Relaxed surfaces of Te3Cs4Rb6K4Si4F24 (R-3m)

Miller indices refer to the conventional cell with roughly a = 6.0 Å, c = 105.5 Å. A slab's termination, or an adsorbate's site, needn't be the most stable one. Unless it was free, the lattice is the bulk crystal's, which may come from another functional.

A (0001) slab (4 Cs, 24 F, 4 K, 6 Rb, 4 Si and 3 Te atoms), relaxed in r2SCAN with the first 33 atoms held:
45
Lattice="5.9446 0 0 -2.9723 5.1482 0 0 0 48.7248" pbc="T T F"
Cs 0 3.432 13.599
Te 2.972 1.716 15.139
Cs 0 0 16.566
Rb 2.972 1.716 19.109
F 0 1.389 19.416
F -1.77 4.454 19.416
F 1.77 4.454 19.416
Si 0 0 20.399
F 1.199 0.692 21.377
F 4.745 0.692 21.377
F 2.972 3.763 21.377
Rb 0 3.432 21.539
K 0 0 23.943
F -1.205 2.736 24.112
F 1.205 2.736 24.112
F 0 4.824 24.112
Si 0 3.432 25.087
F 0 2.038 26.057
F -1.207 4.129 26.057
F 1.207 4.129 26.057
K 2.972 1.716 26.192
Rb 0 3.432 28.662
Te 2.972 1.716 29.822
Rb 0 0 30.982
K 2.972 1.716 33.452
F 0 1.394 33.587
F -1.765 4.451 33.587
F 1.765 4.451 33.587
Si 0 0 34.557
F 1.205 0.696 35.532
F 4.739 0.696 35.532
F 2.972 3.756 35.532
K 0 3.432 35.702
Cs 0 0 8.086
Te 0 3.432 9.603
Cs 2.972 1.716 11.162
Rb 0 0 38.097
F -1.198 2.741 38.261
F 1.198 2.741 38.261
F 0 4.815 38.261
Si 0 3.432 39.26
F 0 2.038 40.218
F -1.208 4.129 40.218
F 1.208 4.129 40.218
Rb 2.972 1.716 40.341

A (0001) slab (4 Cs, 24 F, 4 K, 6 Rb, 4 Si and 3 Te atoms), relaxed in r2SCAN:
45
Lattice="5.9446 0 0 -2.9723 5.1482 0 0 0 48.8254" pbc="T T F"
Cs 0 0 8.205
Te 0 3.432 9.72
Cs 2.972 1.716 11.164
Rb 0 3.432 13.703
F 1.77 1.022 14.012
F 4.175 1.022 14.012
F 2.972 3.105 14.012
Si 2.972 1.716 14.995
F 2.972 0.331 15.973
F 1.773 2.409 15.973
F 4.172 2.409 15.973
Rb 0 0 16.134
K 2.972 1.716 18.538
F 0 1.392 18.707
F -1.767 4.452 18.707
F 1.767 4.452 18.707
Si 0 0 19.682
F 1.207 0.697 20.652
F 4.737 0.697 20.652
F 2.972 3.754 20.652
K 0 3.432 20.784
Rb 0 0 23.257
Te 0 3.432 24.413
Rb 2.972 1.716 25.569
K 0 3.432 28.042
F 1.765 1.019 28.174
F 4.18 1.019 28.174
F 2.972 3.11 28.174
Si 2.972 1.716 29.144
F 2.972 0.324 30.119
F 1.767 2.412 30.119
F 4.178 2.412 30.119
K 0 0 30.288
Rb 2.972 1.716 32.691
F 0 1.385 32.853
F -1.773 4.456 32.853
F 1.773 4.456 32.853
Si 0 0 33.83
F 1.203 0.694 34.813
F 4.742 0.694 34.813
F 2.972 3.759 34.813
Rb 0 3.432 35.123
Cs 0 0 37.662
Te 0 3.432 39.106
Cs 2.972 1.716 40.621

A (10-17) slab (12 Cs, 72 F, 12 K, 18 Rb, 12 Si and 9 Te atoms), relaxed in r2SCAN:
135
Lattice="5.9446 0 0 -2.9723 36.8988 0 0 0 28.8759" pbc="T T F"
Cs 2.972 9.252 7.771
Cs 0 3.54 7.871
F 1.213 0.679 8.491
F 4.732 0.679 8.491
Rb 0 14.946 8.455
Rb 0 25.002 8.495
Rb 0 35.222 8.48
F 2.972 15.319 8.606
F 2.972 35.489 8.628
F 1.766 17.411 8.762
F 4.178 17.411 8.762
F 0 30.501 8.832
F -1.219 32.582 8.801
F 1.219 32.582 8.801
F -1.221 22.358 8.928
F 1.221 22.358 8.928
K 2.972 30.259 8.862
K 2.972 20.046 8.975
F 0 20.281 8.964
Te 2.972 5.483 9.104
Te 0 11.173 9.156
Si 0 0.048 9.489
Te 2.972 26.748 9.608
Si 2.972 16.643 9.659
Si 0 31.908 9.764
Si 0 21.69 9.893
F 0 1.493 10.395
Cs 0 7.444 10.466
F -1.774 36.312 10.526
F 1.774 36.312 10.526
Rb 2.972 1.872 10.628
F 1.77 15.884 10.608
F 4.175 15.884 10.608
Cs 2.972 12.942 10.688
F 0 33.308 10.732
F 2.972 17.957 10.756
F -1.205 31.237 10.774
F 1.205 31.237 10.774
F -1.204 21.013 10.904
F 1.204 21.013 10.904
F 0 23.086 10.86
Rb 0 28.449 10.866
K 2.972 33.651 10.853
Rb 0 18.253 10.998
K 2.972 23.353 11.014
Cs 2.972 5.45 12.952
Rb 0 0.166 13.113
Cs 0 10.951 13.071
K 0 32.002 13.247
F 2.972 0.463 13.327
F 1.77 2.543 13.308
F 4.175 2.543 13.308
Rb 2.972 16.491 13.341
Rb 2.972 26.764 13.284
K 0 21.665 13.408
F 2.972 32.286 13.388
F -1.767 34.356 13.371
F 1.767 34.356 13.371
F -1.766 24.041 13.531
F 1.766 24.041 13.531
F 0 16.887 13.609
F -1.199 18.968 13.598
F 1.199 18.968 13.598
F 2.972 21.971 13.55
Si 2.972 1.856 14.293
Te 0 7.288 14.361
Te 0 28.519 14.438
Si 2.972 33.677 14.358
Te 2.972 12.851 14.515
Si 2.972 23.361 14.518
Si 0 18.283 14.583
F 1.773 1.171 15.278
F 4.172 1.171 15.278
F 2.972 3.252 15.267
F -1.766 32.997 15.345
F 1.766 32.997 15.345
F 2.972 35.067 15.325
Rb 0 3.647 15.535
F 0 19.676 15.549
F -1.767 22.682 15.505
F 1.767 22.682 15.505
F 2.972 24.752 15.488
K 0 35.373 15.468
F -1.203 17.596 15.568
F 1.203 17.596 15.568
K 0 25.036 15.629
Rb 2.972 30.274 15.592
Cs 2.972 9.188 15.805
Rb 2.972 19.973 15.763
Cs 0 14.689 15.924
Rb 2.972 1.886 17.878
K 2.972 33.684 17.862
K 2.972 23.387 18.023
Rb 0 28.589 18.01
F 0 33.951 18.016
F -1.204 36.024 17.972
F 1.204 36.024 17.972
F 0 2.182 18.12
F 0 23.729 18.144
F -1.205 25.801 18.102
F 1.205 25.801 18.102
Cs 0 7.197 18.188
Rb 0 18.267 18.248
F 1.202 4.255 18.268
F 4.742 4.255 18.268
F 1.774 20.726 18.35
F 4.171 20.726 18.35
Cs 2.972 12.695 18.41
F 2.972 18.646 18.481
Si 0 35.348 18.983
Si 0 25.13 19.112
Si 0 3.496 19.217
Te 2.972 30.29 19.268
Si 2.972 20.091 19.387
Te 2.972 8.966 19.72
Te 0 14.656 19.772
K 0 0.093 19.901
F -1.221 34.679 19.947
F 1.221 34.679 19.947
F 0 36.757 19.912
F 0 26.537 20.043
K 2.972 26.779 20.013
F 1.206 2.728 20.114
F 4.739 2.728 20.114
F -1.219 24.455 20.074
F 1.219 24.455 20.074
F 2.972 21.548 20.248
F 0 4.82 20.27
Rb 2.972 5.193 20.421
F 1.76 19.46 20.385
F 4.185 19.46 20.385
Rb 0 21.816 20.396
Rb 0 32.036 20.381
Cs 2.972 16.599 21.005
Cs 0 10.887 21.105

A (1 0 -1 10) slab (12 Cs, 72 F, 12 K, 18 Rb, 12 Si and 9 Te atoms), relaxed in r2SCAN with the first 63 atoms held:
135
Lattice="5.9446 0 0 0 38.8807 0 0 0 31.1617" pbc="T T F"
F 1.767 24.218 12.566
F 4.178 24.218 12.566
K 0 26.534 12.563
Cs 2.972 6.594 12.81
Te 2.972 14.344 12.822
F 0 21.31 12.852
F 1.203 19.246 13.097
F 4.742 19.246 13.097
Rb 2.972 21.602 13.077
F 1.77 3.729 13.445
F 4.175 3.729 13.445
Rb 0 1.373 13.465
F 2.972 1.665 13.69
Te 0 8.631 13.72
Cs 0 16.382 13.733
K 2.972 35.321 13.979
F 1.205 37.638 13.976
F 4.739 37.638 13.976
F 0 35.584 14.208
Si 2.972 3.154 14.501
Cs 2.972 10.77 14.58
Rb 0 30.266 14.553
Si 0 37.07 15.031
K 2.972 25.273 15.096
F 1.207 27.621 15.077
F 4.737 27.621 15.077
F 2.972 4.649 15.314
F 0 25.569 15.312
Rb 0 5.068 15.472
F 1.773 2.582 15.554
F 4.172 2.582 15.554
F 1.773 22.665 15.607
F 4.172 22.665 15.607
Te 2.972 32.064 15.581
Rb 0 20.179 15.689
F 2.972 20.599 15.848
F 0 38.559 15.85
Si 0 27.058 16.131
F 1.207 36.507 16.085
F 4.737 36.507 16.085
K 2.972 38.855 16.066
Cs 2.972 14.477 16.582
Rb 0 33.862 16.609
Si 2.972 22.093 16.66
F 0 28.544 16.954
F 1.205 26.49 17.186
F 4.739 26.49 17.186
K 2.972 28.807 17.183
Cs 0 8.866 17.429
Te 0 16.616 17.442
F 2.972 23.582 17.471
F 1.77 21.518 17.717
F 4.175 21.518 17.717
Rb 0 23.874 17.697
Rb 2.972 3.646 18.084
F 1.203 6.001 18.064
F 4.742 6.001 18.064
F 0 3.938 18.31
Te 2.972 10.903 18.339
Cs 2.972 18.654 18.352
F 1.767 1.029 18.596
F 4.178 1.029 18.596
K 0 37.594 18.598
Cs 0 3.967 7.794
F 1.212 1.307 8.802
F 4.733 1.307 8.802
Rb 2.972 37.91 8.956
Te 2.972 5.869 9.068
F 0 38.129 9.146
F 1.754 35.339 9.533
F 4.19 35.339 9.533
Cs 0 7.907 9.82
Rb 2.972 27.971 9.841
K 0 33.095 9.797
F 2.972 33.276 9.793
Si 0 0.783 9.863
F 1.753 25.388 10.488
F 4.191 25.388 10.488
F 0 2.306 10.617
Si 2.972 34.776 10.563
F 2.972 23.316 10.707
K 0 23.082 10.766
Rb 2.972 2.678 10.855
Te 0 29.732 10.888
F 1.198 0.253 10.956
F 4.746 0.253 10.956
F 1.209 20.396 10.997
F 4.736 20.396 10.997
Rb 2.972 17.931 11.2
F 0 18.316 11.238
F 2.972 36.274 11.373
Si 2.972 24.805 11.503
K 0 36.605 11.531
F 1.766 34.223 11.642
F 4.178 34.223 11.642
Cs 0 12.278 11.85
Si 0 19.819 12.019
Rb 2.972 31.495 12.042
F 2.972 26.276 12.36
F 2.972 37.852 18.802
Si 0 5.428 19.142
Rb 2.972 32.633 19.12
Cs 0 12.969 19.312
F 1.766 29.905 19.519
F 4.178 29.905 19.519
K 0 27.524 19.631
Si 2.972 0.442 19.658
F 2.972 27.854 19.789
F 0 6.932 19.924
Rb 2.972 7.317 19.961
F 1.209 4.851 20.165
F 4.736 4.851 20.165
F 1.198 24.995 20.206
F 4.746 24.995 20.206
Rb 2.972 22.57 20.307
Te 0 34.396 20.274
K 0 2.166 20.395
F 2.972 1.931 20.455
F 0 22.941 20.544
Si 2.972 29.352 20.599
F 1.753 38.741 20.674
F 4.191 38.741 20.674
Cs 0 17.341 21.342
Si 0 24.465 21.299
Rb 2.972 36.157 21.32
F 2.972 30.853 21.369
K 0 31.033 21.365
F 1.754 28.789 21.629
F 4.19 28.789 21.629
F 0 25.999 22.016
Te 2.972 19.378 22.094
Rb 2.972 26.218 22.206
F 1.212 23.94 22.36
F 4.733 23.94 22.36
Cs 0 21.28 23.368

A (11-20) slab (16 Cs, 96 F, 16 K, 24 Rb, 16 Si and 12 Te atoms), relaxed in r2SCAN:
180
Lattice="10.2963 0 0 3.4321 34.8887 0 0 0 27.7114" pbc="T T F"
F 7.595 10.492 8.267
F 6.133 24.396 8.267
F 6.183 8.495 8.398
F 7.545 26.394 8.398
F 4.153 5.817 8.549
F 9.575 29.072 8.549
F 2.696 3.857 8.551
F 11.033 31.032 8.551
Cs 6.856 13.336 8.995
Cs 3.44 16.296 8.985
Cs 10.289 18.592 8.985
Cs 6.872 21.553 8.995
Te 10.323 14.74 9.255
Te 3.406 20.149 9.255
Rb 3.344 1.268 9.397
F 5.487 10.549 9.45
F 8.241 24.34 9.45
Rb 10.385 33.621 9.397
Rb 3.528 8.374 9.494
Si 6.882 9.574 9.477
Rb 10.161 11.016 9.487
Rb 3.568 23.873 9.487
Si 6.846 25.315 9.477
Rb 10.201 26.515 9.494
Te 0 0 9.562
F 8.264 8.602 9.601
F 5.465 26.287 9.601
F 4.809 3.839 9.74
Si 3.433 4.833 9.701
K 6.638 6.144 9.738
K 7.09 28.745 9.738
Si 10.296 30.056 9.701
F 8.919 31.05 9.74
K 10.534 3.541 9.761
F 2.057 5.831 9.761
F 11.672 29.058 9.761
K 3.195 31.348 9.761
F 7.559 10.641 10.653
F 6.17 24.248 10.653
F 6.179 8.677 10.773
F 7.55 26.212 10.773
F 2.733 3.862 10.937
F 4.144 5.802 10.934
F 9.584 29.087 10.934
F 10.996 31.027 10.937
F 1.028 8.691 11.122
F 2.405 10.645 11.11
F 11.323 24.244 11.11
F 12.701 26.198 11.122
F 7.906 3.894 11.166
F 9.31 5.819 11.188
F 4.418 29.069 11.188
F 5.822 30.995 11.166
Te 5.173 14.799 12.077
Te 8.555 20.09 12.077
Te 5.148 0 12.262
F 3.113 8.686 12.316
Si 1.727 9.663 12.324
F 10.631 10.642 12.343
Rb 5.185 10.949 12.35
Cs 8.67 16.187 12.325
Cs 5.058 18.702 12.325
Rb 8.543 23.94 12.35
F 3.098 24.246 12.343
Si 12.002 25.226 12.324
F 10.615 26.203 12.316
F 9.977 3.861 12.41
Si 8.593 4.856 12.384
F 7.209 5.849 12.38
Rb 8.61 8.47 12.433
Cs 1.692 13.507 12.397
Cs 12.037 21.382 12.397
Rb 5.119 26.419 12.433
F 6.519 29.04 12.38
Si 5.135 30.033 12.384
F 3.752 31.028 12.41
Rb 8.555 1.229 12.456
K 5.152 3.656 12.459
K 1.726 6.075 12.471
K 12.002 28.813 12.471
K 8.576 31.233 12.459
Rb 5.174 33.66 12.456
F 1.046 8.676 13.523
F 2.429 10.644 13.519
F 11.3 24.245 13.519
F 12.682 26.213 13.523
F 7.87 3.886 13.572
F 9.286 5.824 13.59
F 4.442 29.065 13.59
F 5.859 31.003 13.572
F 2.721 3.886 14.14
F 4.138 5.824 14.122
F 9.591 29.065 14.122
F 11.007 31.003 14.14
F 6.194 8.676 14.188
F 7.577 10.644 14.192
F 6.152 24.245 14.192
F 7.534 26.213 14.188
K 6.874 6.075 15.24
K 6.854 28.813 15.24
Rb 3.406 1.229 15.255
K 10.3 3.656 15.252
F 4.828 3.861 15.301
Si 3.445 4.856 15.328
F 2.061 5.849 15.332
Rb 3.462 8.47 15.278
Cs 6.84 13.507 15.314
Cs 6.889 21.382 15.314
Rb 10.267 26.419 15.278
F 11.667 29.04 15.332
Si 10.284 30.033 15.328
F 8.9 31.028 15.301
K 3.428 31.233 15.252
Rb 10.322 33.66 15.255
Te 0 0 15.449
F 8.261 8.686 15.396
Si 6.875 9.663 15.388
F 5.483 10.642 15.368
Rb 10.334 10.949 15.362
Cs 3.522 16.187 15.386
Cs 10.206 18.702 15.386
Rb 3.395 23.94 15.362
F 8.246 24.246 15.368
Si 6.854 25.226 15.388
F 5.467 26.203 15.396
Te 10.321 14.799 15.635
Te 3.407 20.09 15.635
F 2.758 3.894 16.546
F 4.162 5.819 16.523
F 9.567 29.069 16.523
F 10.971 30.995 16.546
F 6.176 8.691 16.589
F 7.553 10.645 16.601
F 6.175 24.244 16.601
F 7.553 26.198 16.589
F 7.881 3.862 16.774
F 9.292 5.802 16.777
F 4.436 29.087 16.777
F 5.848 31.027 16.774
F 1.031 8.677 16.938
F 12.698 26.212 16.938
F 2.411 10.641 17.058
F 11.318 24.248 17.058
F 7.205 5.831 17.95
F 6.523 29.058 17.95
K 5.385 3.541 17.951
F 9.958 3.839 17.972
Si 8.581 4.833 18.01
K 1.49 6.144 17.973
K 12.238 28.745 17.973
Si 5.148 30.056 18.01
F 3.771 31.05 17.972
K 8.343 31.348 17.951
Te 5.148 0 18.149
F 3.116 8.602 18.111
F 10.613 26.287 18.111
Rb 8.676 8.374 18.217
Si 1.734 9.574 18.235
Rb 5.013 11.016 18.225
Rb 8.716 23.873 18.225
Si 11.995 25.315 18.235
Rb 5.052 26.515 18.217
Rb 8.492 1.268 18.315
F 10.635 10.549 18.262
F 3.093 24.34 18.262
Rb 5.236 33.621 18.315
Te 5.175 14.74 18.456
Te 8.554 20.149 18.456
Cs 1.708 13.336 18.717
Cs 8.588 16.296 18.727
Cs 5.141 18.592 18.727
Cs 12.02 21.553 18.717
F 7.844 3.857 19.161
F 9.301 5.817 19.162
F 4.427 29.072 19.162
F 5.884 31.032 19.161
F 1.035 8.495 19.313
F 12.693 26.394 19.313
F 2.447 10.492 19.444
F 11.281 24.396 19.444

A (0001) slab (8 Cs, 48 F, 8 K, 12 Rb, 8 Si and 6 Te atoms), relaxed in r2SCAN with the first 46 atoms held:
90
Lattice="5.9446 0 0 -2.9723 5.1482 0 0 0 83.7142" pbc="T T F"
Te 0 3.432 24.413
Rb 2.972 1.716 25.573
K 0 3.432 28.043
F 1.765 1.019 28.177
F 4.18 1.019 28.177
F 2.972 3.11 28.177
Si 2.972 1.716 29.147
F 2.972 0.324 30.122
F 1.767 2.412 30.122
F 4.178 2.412 30.122
K 0 0 30.292
Rb 2.972 1.716 32.696
F 0 1.385 32.858
F -1.773 4.456 32.858
F 1.773 4.456 32.858
Si 0 0 33.836
F 1.203 0.694 34.818
F 4.742 0.694 34.818
F 2.972 3.759 34.818
Rb 0 3.432 35.125
Cs 0 0 37.669
Te 0 3.432 39.096
Cs 2.972 1.716 40.635
Cs 0 3.432 43.079
Te 2.972 1.716 44.618
Cs 0 0 46.045
Rb 2.972 1.716 48.589
F 0 1.389 48.896
F -1.77 4.454 48.896
F 1.77 4.454 48.896
Si 0 0 49.878
F 1.199 0.692 50.856
F 4.745 0.692 50.856
F 2.972 3.763 50.856
Rb 0 3.432 51.018
K 0 0 53.422
F -1.205 2.736 53.592
F 1.205 2.736 53.592
F 0 4.824 53.592
Si 0 3.432 54.567
F 0 2.038 55.537
F -1.207 4.129 55.537
F 1.207 4.129 55.537
K 2.972 1.716 55.671
Rb 0 3.432 58.141
Te 2.972 1.716 59.301
Cs 0 0 8.205
Te 0 3.432 9.72
Cs 2.972 1.716 11.164
Rb 0 3.432 13.703
F 1.77 1.022 14.012
F 4.175 1.022 14.012
F 2.972 3.105 14.012
Si 2.972 1.716 14.995
F 2.972 0.331 15.973
F 1.773 2.409 15.973
F 4.172 2.409 15.973
Rb 0 0 16.134
K 2.972 1.716 18.538
F 0 1.392 18.707
F -1.767 4.452 18.707
F 1.767 4.452 18.707
Si 0 0 19.682
F 1.207 0.697 20.652
F 4.737 0.697 20.652
F 2.972 3.754 20.652
K 0 3.432 20.784
Rb 0 0 23.257
Rb 0 0 60.458
K 2.972 1.716 62.93
F 0 1.394 63.063
F -1.765 4.451 63.063
F 1.765 4.451 63.063
Si 0 0 64.032
F 1.205 0.696 65.008
F 4.739 0.696 65.008
F 2.972 3.756 65.008
K 0 3.432 65.176
Rb 0 0 67.58
F -1.199 2.74 67.741
F 1.199 2.74 67.741
F 0 4.817 67.741
Si 0 3.432 68.719
F 0 2.043 69.702
F -1.203 4.127 69.702
F 1.203 4.127 69.702
Rb 2.972 1.716 70.011
Cs 0 3.432 72.551
Te 2.972 1.716 73.994
Cs 0 0 75.51

A (0001) slab (8 Cs, 48 F, 8 K, 12 Rb, 8 Si and 6 Te atoms), relaxed in r2SCAN with the first 50 atoms held:
90
Lattice="5.9446 0 0 -2.9723 5.1482 0 0 0 83.6136" pbc="T T F"
K 0 0 23.943
F -1.205 2.736 24.112
F 1.205 2.736 24.112
F 0 4.824 24.112
Si 0 3.432 25.087
F 0 2.038 26.057
F -1.207 4.129 26.057
F 1.207 4.129 26.057
K 2.972 1.716 26.192
Rb 0 3.432 28.662
Te 2.972 1.716 29.822
Rb 0 0 30.982
K 2.972 1.716 33.452
F 0 1.394 33.587
F -1.765 4.451 33.587
F 1.765 4.451 33.587
Si 0 0 34.557
F 1.205 0.696 35.532
F 4.739 0.696 35.532
F 2.972 3.756 35.532
K 0 3.432 35.702
Rb 0 0 38.105
F -1.199 2.74 38.268
F 1.199 2.74 38.268
F 0 4.817 38.268
Si 0 3.432 39.245
F 0 2.043 40.228
F -1.203 4.127 40.228
F 1.203 4.127 40.228
Rb 2.972 1.716 40.535
Cs 0 3.432 43.079
Te 2.972 1.716 44.505
Cs 0 0 46.045
Cs 2.972 1.716 48.488
Te 0 0 50.028
Cs 0 3.432 51.454
Rb 0 0 53.998
F -1.203 2.738 54.305
F 1.203 2.738 54.305
F 0 4.821 54.305
Si 0 3.432 55.288
F 0 2.047 56.265
F -1.199 4.125 56.265
F 1.199 4.125 56.265
Rb 2.972 1.716 56.428
K 0 3.432 58.831
F 1.767 1.02 59.001
F 4.178 1.02 59.001
F 2.972 3.108 59.001
Si 2.972 1.716 59.976
Cs 0 0 8.086
Te 0 3.432 9.603
Cs 2.972 1.716 11.162
Cs 0 3.432 13.599
Te 2.972 1.716 15.139
Cs 0 0 16.566
Rb 2.972 1.716 19.109
F 0 1.389 19.416
F -1.77 4.454 19.416
F 1.77 4.454 19.416
Si 0 0 20.399
F 1.199 0.692 21.377
F 4.745 0.692 21.377
F 2.972 3.763 21.377
Rb 0 3.432 21.539
F 2.972 0.322 60.946
F 1.765 2.413 60.946
F 4.18 2.413 60.946
K 0 0 61.081
Rb 2.972 1.716 63.551
Te 0 0 64.711
Rb 0 3.432 65.871
K 0 0 68.341
F -1.207 2.735 68.476
F 1.207 2.735 68.476
F 0 4.826 68.476
Si 0 3.432 69.446
F 0 2.04 70.421
F -1.205 4.128 70.421
F 1.205 4.128 70.421
K 2.972 1.716 70.59
Rb 0 3.432 72.986
F 1.775 1.025 73.15
F 4.17 1.025 73.15
F 2.972 3.099 73.15
Si 2.972 1.716 74.149
F 2.972 0.322 75.107
F 1.765 2.413 75.107
F 4.18 2.413 75.107
Rb 0 0 75.229
